Relaxed structures: amorphous As20Sb20Se60

A learned potential made each cell by melting and quenching, and set its density. DFT then relaxed only the atoms.

A cell of the glass (16 As, 16 Sb and 48 Se atoms), relaxed in r2SCAN-D3:
80
Lattice="13.4528 0 0 0 13.4528 0 0 0 13.4528" pbc="T T T"
As 8.151 6.405 0.014
Sb 4.413 7.488 0.055
Se 9.885 8.104 0.084
Se 9.772 4.577 0.253
Sb 11.776 6.355 0.408
Se 3.357 12.169 0.411
As 12.257 11.558 0.545
Se 12.871 0.461 0.572
Se 6.145 9.49 0.731
Se 1.898 3.666 0.951
As 4.317 3.818 1.315
Se 2.546 8.087 1.553
Se 4.882 1.531 1.668
Se 7.189 6.209 2.193
Sb 4.289 10.671 2.412
Se 10.765 11.435 2.435
As 11.532 1.017 2.497
Se 12.158 3.352 2.45
Se 11.954 6.961 2.923
Sb 7.338 8.78 3.017
Se 8.325 2.189 3.109
Sb 9.788 4.359 3.191
Se 6.547 11.998 3.264
Se 0.592 10.335 3.398
Se 4.214 4.597 3.609
As 0.41 5.622 3.762
Se 13.147 0.38 4.17
As 12.248 11.557 4.365
Se 5.283 8.551 4.465
Se 3.397 12.503 4.733
Sb 4.35 2.358 4.916
Se 1.833 7.236 4.916
As 8.436 1.871 5.527
Sb 2.177 10.313 5.5
As 5.601 11.552 5.499
Se 1.896 2.861 5.683
Se 7.734 6.327 5.736
Se 10.274 3.448 5.795
Se 10.005 0.074 5.937
Se 12.864 5.182 5.93
Se 8.493 10.396 6.312
Sb 5.37 6.044 6.77
As 0.311 7.256 6.794
As 1.166 0.868 6.92
Se 5.563 3.407 7.039
Se 6.145 13.435 7.014
As 9.575 5.537 7.098
Se 0.376 11.077 7.182
As 8.917 12.283 7.774
Se 4.192 10.283 7.938
Se 12.594 1.802 7.991
Sb 7.119 8.982 8.025
Se 2.097 6.804 8.388
Sb 3.006 3.567 8.613
Se 8.647 4.068 8.707
Se 10.929 11.234 8.652
Se 2.685 0.998 8.814
Se 9.165 7.659 9.153
Sb 5.293 12.187 9.225
Sb 1.625 9.96 9.298
As 0.177 3.409 9.426
Se 12.205 5.329 9.396
Se 5.596 6.27 9.399
Se 7.289 10.687 9.979
As 7.876 5.865 10.132
Se 9.591 1.077 10.221
Sb 11.604 12.917 10.504
Sb 0.695 6.621 10.675
Se 12.938 8.814 10.727
Se 1.651 11.971 10.947
Se 3.44 3.948 11.196
Se 3.701 9.086 11.509
Se 13.221 2.791 11.685
Se 7.106 2.915 12.164
As 2.067 2.334 12.398
Se 10.389 11.592 12.475
Sb 5.297 1.057 12.552
Sb 8.949 1.094 12.737
As 2.098 10.4 12.809
Se 7.112 12.721 12.899

A cell of the glass (16 As, 16 Sb and 48 Se atoms), relaxed in r2SCAN-D3:
80
Lattice="13.4528 0 0 0 13.4528 0 0 0 13.4528" pbc="T T T"
Se 9.059 6.875 0.245
Se 8.532 10.995 0.388
Se 12.866 3.334 0.495
Se 4.66 12.276 0.472
Se 2.835 2.29 0.809
Se 10.001 1.172 0.936
Se 1.447 9.901 0.955
Sb 10.234 9.043 1.247
Sb 1.439 6.29 1.34
Sb 2.203 12.343 1.307
Sb 12.507 0.629 1.357
Sb 7.939 3.835 1.526
Se 5.853 5.396 1.557
As 7.106 7.46 1.557
Se 6.58 1.666 2.096
As 2.88 8.467 2.245
Se 12.605 6.949 2.372
Se 11.639 11.726 2.519
Sb 9.243 12.687 2.521
Se 1.959 4.987 3.497
Se 13.415 1.467 3.721
As 10.735 3.286 3.906
Se 8.597 4.345 4.027
Se 1.989 8.738 4.432
Se 7.837 10.1 4.64
Sb 3.447 0.823 4.707
Sb 0.387 6.743 4.713
Se 5.638 7.057 4.73
Se 9.977 1.054 4.793
As 9.382 8.207 4.802
Se 5.279 3.355 4.941
As 12.143 13.399 5.121
Se 5.808 13.26 5.236
Se 2.161 12.038 5.276
Se 11.375 9.275 5.393
Se 11.383 4.412 5.906
As 6.798 1.822 6.115
As 6.361 8.876 6.137
Sb 0.237 3.166 6.384
Sb 5.412 5.298 6.662
Se 2.825 5.381 6.939
Se 8.316 7.71 7.045
Se 2.975 1.511 7.184
Se 12.637 0.989 7.261
As 2.07 12.69 7.591
Se 1.225 8.629 7.704
Sb 10.191 9.956 7.843
Se 8.525 4.451 8.173
Se 9.158 13.296 8.158
Se 5.813 1.859 8.327
Se 4.105 11.576 8.286
As 3.035 7.226 8.457
Se 10.997 7.671 8.797
Se 0.415 3.954 8.889
Se 12.223 11.106 9.157
As 11.54 4.231 9.382
As 7.437 12.192 9.413
Sb 8.133 2.133 9.612
Se 6.178 6.999 9.778
Sb 13.128 8.763 9.797
As 8.155 5.636 10.258
Se 8.54 10.185 10.335
Se 3.643 1.091 10.496
As 1.966 6.267 10.524
As 4.017 12.125 10.613
Se 11.057 2.217 10.713
Se 3.389 4.413 10.947
Se 1.728 11.384 10.88
Se 7.641 0.117 11.397
Se 11.751 5.59 11.374
Se 7.228 3.754 11.517
Se 3.192 7.973 11.775
Sb 10.261 11.492 11.819
Sb 1.755 2.392 11.878
As 5.206 6.747 12.045
Se 0.839 12.823 12.498
Se 11.673 9.427 12.608
As 10.917 3.726 12.694
Se 5.901 8.673 13.326
Sb 5.134 1.35 13.352

A cell of the glass (16 As, 16 Sb and 48 Se atoms), relaxed in r2SCAN-D3:
80
Lattice="13.4528 0 0 0 13.4528 0 0 0 13.4528" pbc="T T T"
Se 6.829 9.793 0.082
Sb 1.666 0.144 0.195
Se 3.056 2.323 0.272
As 6.701 2.643 0.46
Se 12.794 1.532 0.551
Se 2.672 9.383 0.76
Sb 4.721 10.942 1.259
Se 11.923 11.717 1.334
As 10.55 9.761 1.439
Sb 10.451 6.398 1.55
Se 6.349 0.544 1.674
Se 8.554 3.279 1.949
Se 2.42 12.872 2.668
Sb 1.499 10.408 2.846
Se 9.096 11.059 2.845
Se 2.064 5.472 2.918
Se 11.77 8.257 2.895
Se 7.571 7.65 3.008
Se 11.24 4.531 3.184
Se 5.337 4.776 3.312
Sb 7.306 1.882 3.764
Se 3.493 9.219 4.11
Sb 13.416 5.241 4.305
As 8.077 9.556 4.357
As 3.326 4.117 4.532
Se 9.37 0.628 4.648
Sb 6.226 6.586 5.006
As 9.995 8.425 5.475
Se 4.873 12.061 5.646
Se 0.658 12.054 5.78
Se 0.404 3.378 5.876
Se 0.059 7.265 5.875
Se 7.764 4.727 6.019
Se 10.971 10.542 6.048
As 3.331 10.331 6.234
Se 3.704 5.508 6.445
Sb 8.167 12.882 6.656
As 10.925 5.193 6.894
Se 6.516 1.469 6.991
Se 2.724 1.457 7.107
Se 8.261 8.165 7.196
Se 10.172 2.943 7.331
Sb 13.238 10.073 7.273
Se 4.673 8.744 7.521
Sb 1.285 5.618 7.733
As 1.155 13.327 7.789
As 8.781 5.933 7.886
Sb 4.644 13.31 7.972
As 12.158 2.665 8.727
Se 9.432 13.414 8.835
Se 12.244 5.107 8.97
Se 2.511 11.552 9.161
Sb 10.068 10.666 9.313
Se 12.533 11.47 9.334
Se 6.366 11.203 9.365
Se 1.575 7.509 9.512
Se 11.057 7.924 9.631
As 4.353 9.88 9.566
Sb 7.478 2.303 9.789
Se 2.621 3.971 9.794
Se 6.179 4.576 9.904
As 3.437 6.172 10.522
Se 7.523 8.074 10.593
Se 5.28 1.235 10.661
Se 0.92 1.174 10.767
Se 11.106 2.822 10.864
Sb 8.199 5.636 11.152
Sb 6.477 12.583 11.68
As 12.232 0.845 11.77
Se 10.077 11.157 11.907
As 11.034 8.002 12.002
Sb 1.388 3.649 12.208
Se 8.401 2.064 12.338
As 5.882 7.932 12.361
As 12.447 11.325 12.423
Se 4.089 12.005 12.418
Se 13.146 9.017 12.554
Se 2.892 5.874 12.783
Se 11.939 5.873 12.927
Se 7 6.054 13.447

A cell of the glass (16 As, 16 Sb and 48 Se atoms), relaxed in r2SCAN-D3:
80
Lattice="13.4528 0 0 0 13.4528 0 0 0 13.4528" pbc="T T T"
Se 1.495 6.841 0.323
Se 7.985 9.342 0.299
Se 5.429 6.809 0.497
As 2.933 2.471 0.86
Se 10.877 2.806 0.95
As 5.942 4.514 0.989
Sb 10.664 11.294 1.094
Se 12.985 12.406 1.537
Se 0.725 2.96 1.659
Se 9.126 5.886 1.721
Sb 13.011 5.94 1.833
Sb 5.506 0.011 1.948
Se 11.779 8.237 1.956
Se 2.935 0.404 2.07
Se 4.033 4.053 2.365
Se 9.152 13.027 2.458
Se 5.381 11.055 2.875
Sb 11.091 1.168 3.033
As 7.446 4.731 2.991
Sb 2.858 7.843 2.969
As 9.783 7.717 3.215
Se 1.4 9.909 3.178
Se 1.193 6.081 3.916
Se 6.286 6.539 4.06
Se 6.011 1.309 4.157
Sb 3.322 11.264 4.627
Se 0.631 0.323 4.809
Se 9.758 2.56 4.8
Se 10.515 6.42 5.121
As 11.395 9.52 5.086
Sb 7.199 12.604 5.087
Se 11.2 11.831 5.429
Se 3.895 8.841 5.488
Se 7.937 9.549 5.485
Se 13.019 3.897 6.043
As 5.917 5.04 5.951
Sb 1.647 2.289 6.091
Sb 0.31 8.676 6.181
As 11.406 2.215 6.545
Se 3.587 5.464 6.486
Se 5.178 12.09 6.749
As 10.176 8.227 6.828
Sb 6.054 9.606 7.11
Sb 13.098 12.722 7.068
Se 8.453 0.376 7.173
Se 1.397 10.845 7.186
Se 5.297 2.522 7.772
Se 6.617 6.43 7.828
Se 9.873 3.258 8.159
Se 1.048 1.123 8.33
Se 12.303 8.131 8.258
As 10.208 10.806 8.427
As 4.276 6.706 8.486
Se 8.11 12.037 8.678
Se 11.023 5.124 8.991
As 3.445 3.056 9.155
Se 11.76 12.393 9.323
Sb 6.665 1.65 9.905
Se 9.654 9.273 10.197
Se 3.828 5.193 10.285
Sb 3.192 12.405 10.256
Se 7.293 4.106 10.503
Se 2.64 9.697 10.511
Se 6.006 8.509 10.784
Se 4.269 1.715 11.05
As 11.046 4.388 11.286
Se 13.183 3.347 11.418
Sb 0.146 7.536 11.594
Sb 8.201 10.908 11.62
Se 1.149 13.171 11.632
As 4.298 9.529 12.208
Se 12.569 9.844 12.151
Se 4.852 11.889 12.227
Se 10.223 12.458 12.286
Se 11.301 6.516 12.374
As 7.295 7.373 12.533
As 8.094 3.429 12.618
Se 7.556 1.249 12.713
Sb 1.083 11.121 13.26
As 12.854 1.881 13.36

A cell of the glass (16 As, 16 Sb and 48 Se atoms), relaxed in r2SCAN-D3:
80
Lattice="13.4528 0 0 0 13.4528 0 0 0 13.4528" pbc="T T T"
Se 3.568 0.167 0.078
As 1.26 7.144 0.224
Sb 7.884 3.97 0.409
Se 13.138 12.872 0.544
Se 0.196 9.29 0.747
Se 6.112 11.48 0.707
Sb 12.586 1.974 0.765
As 9.52 0.241 1.132
Sb 3.789 10.507 1.134
Se 1.505 2.931 1.26
Se 8.004 6.326 1.535
Se 9.736 11.332 1.534
Se 5.1 8.258 1.621
As 7.166 9.56 1.748
As 2.291 0.784 2.052
Se 0.243 6.201 2.201
As 7.59 0.601 2.64
Se 8.069 2.945 2.834
Se 4.063 5.007 2.817
As 0.074 8.489 3.027
Se 11.687 1.977 3.232
Se 4.161 1.61 3.34
Se 11.177 8.653 3.499
Se 2.948 11.103 3.56
As 8.375 6.524 3.87
As 9.412 11.225 3.976
Se 12.996 12.008 3.983
Sb 3.333 7.158 4.073
Se 7.157 10.274 4.064
As 2.834 3.466 4.244
Se 10.274 5.089 4.306
As 0.038 0.932 4.355
Se 8.911 0.049 4.585
As 6.542 5.081 4.9
As 4.266 12.361 5.133
Se 1.431 5.966 5.552
Se 5.368 7.075 5.72
As 11.613 8.587 5.929
Se 4.128 3.312 6.275
Se 2.423 13.254 6.418
Se 12.481 0.959 6.573
As 10.069 5.375 6.634
Sb 13.333 11.92 6.59
Se 9.473 7.753 6.651
Se 4.916 10.506 6.726
Se 10.978 10.696 6.831
Se 1.43 9.613 6.865
Se 7.757 4.75 7.028
Sb 2.98 5.286 7.528
Se 6.253 0.867 7.674
Sb 8.783 1.641 7.701
Sb 6.858 11.749 8.272
Se 0.951 3.889 8.456
Sb 3.137 11.121 8.642
Se 6.932 8.486 8.91
Sb 0.827 8.162 8.979
Se 9.627 13.014 9.147
Se 5.225 4.115 9.362
Se 13.449 12.033 9.37
Sb 9.459 9.005 9.556
Se 3.171 1.062 9.806
Se 8.911 3.124 9.849
Se 10.471 6.643 9.979
Se 3.009 8.887 10.105
Se 12.718 9.971 10.138
As 2.053 3.131 10.435
Se 5.39 11.743 10.36
Sb 5.569 1.797 10.573
Sb 10.069 1.214 11.142
Se 0.155 1.834 11.193
Sb 6.386 8.707 11.444
As 4.836 5.287 11.458
Se 7.083 6.117 11.749
Se 13.445 6.212 11.887
Sb 1.447 13.123 12.005
Se 8.757 9.531 12.056
Sb 10.916 6.699 12.533
Se 8.097 0.358 12.629
Se 4.758 3.27 12.742
Se 10.453 4.181 13.027

A cell of the glass (16 As, 16 Sb and 48 Se atoms), relaxed in r2SCAN-D3:
80
Lattice="13.4528 0 0 0 13.4528 0 0 0 13.4528" pbc="T T T"
As 4.395 8.702 0.263
Se 9.084 10.669 0.32
Se 1.525 2.396 0.441
Se 6.051 6.97 0.413
Sb 11.769 11.166 0.551
As 9.078 13.232 0.681
Sb 3.115 4.411 0.932
Se 10.177 3.112 1.005
Se 1.328 11.465 1.045
Se 6.808 0.466 1.089
As 1.135 7.698 1.227
Se 5.533 10.577 1.263
Se 11.467 6.269 2.06
Se 3.215 8.222 2.321
Se 12.007 9.69 2.66
Sb 12.219 0.869 2.787
Se 9.871 13.003 2.896
As 10.269 4.465 3.034
Se 8.096 5.715 3.078
As 0.74 10.563 3.234
Se 4.422 1.436 3.319
As 6.529 0.356 3.532
As 6.331 3.994 3.629
Se 8.011 2.268 4.012
Sb 8.821 9.666 4.025
Se 0.15 12.633 4.254
Se 2.087 3.49 4.513
Se 6.406 8.715 4.504
Se 0.608 6.96 4.708
Sb 13.138 4.334 4.943
Se 11.673 1.823 5.028
Sb 3.088 6.599 5.221
Se 10.305 7.843 5.248
Sb 2.787 0.939 5.493
Se 5.757 4.588 5.847
Sb 8.018 6.393 5.844
Se 8.537 11.318 6.043
Se 4.361 11.985 6.048
Se 3.019 9.118 6.113
Se 9.644 4.571 6.781
Sb 6.415 9.962 6.829
As 5.877 0.21 6.861
Se 13.091 10.387 7.042
Sb 7.821 2.718 7.144
As 1.148 8.336 7.414
Se 4.196 1.77 7.558
Se 13.1 4.469 7.562
Se 0.26 0.814 7.765
Se 2.762 5.89 7.79
Sb 10.289 9.211 7.779
Se 9.769 1.055 7.907
As 1.397 2.993 8.218
Se 7.869 8.117 8.313
Se 4.894 6.639 8.549
Se 6.69 12.645 8.89
Se 11.407 7.375 9.339
As 1.472 12.894 9.317
As 13.401 10.859 9.388
Sb 4.586 11.188 9.505
Se 7.152 3.206 9.711
Se 1.705 9.222 9.668
Se 9.923 11.343 9.85
Sb 9.427 5.657 9.885
Sb 9.169 1.7 10.312
Se 10.992 3.61 10.443
Se 1.037 3.643 10.522
Se 3.949 6.844 10.751
Se 6.237 9.687 11.14
Sb 9.066 9.504 11.216
Se 0.478 0.105 11.409
As 2.185 1.832 11.64
As 5.793 5.717 11.806
Se 3.911 12.231 11.79
Se 12.428 9.305 12.344
Se 9.259 6.252 12.494
Se 4.828 3.647 12.603
As 6.101 11.647 12.633
Se 1.841 6.184 12.908
As 1.324 9.545 13.009
Sb 11.421 5.025 13.133
